Relaxed structures from a DFT study of the antiphase boundary on (0 1 1) with displacement vector 1/2[1 0 0] in fluorite NiSi2

They can include metastable forms and reference structures, such as a clean host or a free molecule. Learned potentials proposed many of the starting structures, and made any amorphous part.

The faulted cell (18 Ni and 36 Si atoms), relaxed in r2SCAN:
54
Lattice="3.8085 0 -0.0029 0 5.3861 -0.0003 -0.0265 -0.0016 34.4771" pbc="T T T"
Ni 0 0 0
Si 1.877 1.345 0
Si 1.905 4.039 0
Si 3.804 1.347 1.908
Ni 1.899 2.694 1.893
Si 3.803 4.04 1.908
Ni 3.799 0.001 3.83
Si 1.895 1.35 3.795
Si 1.895 4.038 3.795
Ni 1.892 2.694 5.672
Si 3.796 1.326 5.752
Si 3.796 4.061 5.751
Ni 3.793 0 7.725
Si 1.889 1.488 7.659
Si 1.889 3.898 7.66
Ni 1.888 0 9.513
Si 3.792 1.488 9.574
Si 3.792 3.898 9.575
Si 1.886 1.325 11.484
Si 1.886 4.06 11.483
Ni 3.79 2.693 11.562
Ni 1.884 -0.001 13.408
Si 3.788 1.348 13.44
Si 3.788 4.036 13.443
Si 1.881 1.345 15.327
Ni 3.786 2.692 15.342
Si 1.881 4.038 15.327
Si 3.782 1.345 17.235
Si 3.782 4.037 17.239
Ni 1.878 5.384 17.238
Ni 3.778 2.691 19.132
Si 1.874 4.038 19.15
Si 1.874 1.345 19.15
Si 3.775 1.347 21.031
Si 3.776 4.035 21.034
Ni 1.871 5.384 21.069
Ni 3.774 2.69 22.912
Si 1.869 1.323 22.994
Si 1.869 4.058 22.993
Si 3.772 1.485 24.899
Si 3.771 3.894 24.9
Ni 1.867 5.383 24.964
Ni 3.771 5.383 26.749
Si 1.866 1.485 26.817
Si 1.866 3.895 26.818
Si 3.768 1.322 28.723
Si 3.767 4.057 28.723
Ni 1.863 2.689 28.805
Ni 3.765 5.382 30.644
Si 1.86 1.345 30.682
Si 1.86 4.033 30.682
Si 3.761 1.343 32.566
Ni 1.856 2.689 32.584
Si 3.76 4.036 32.566
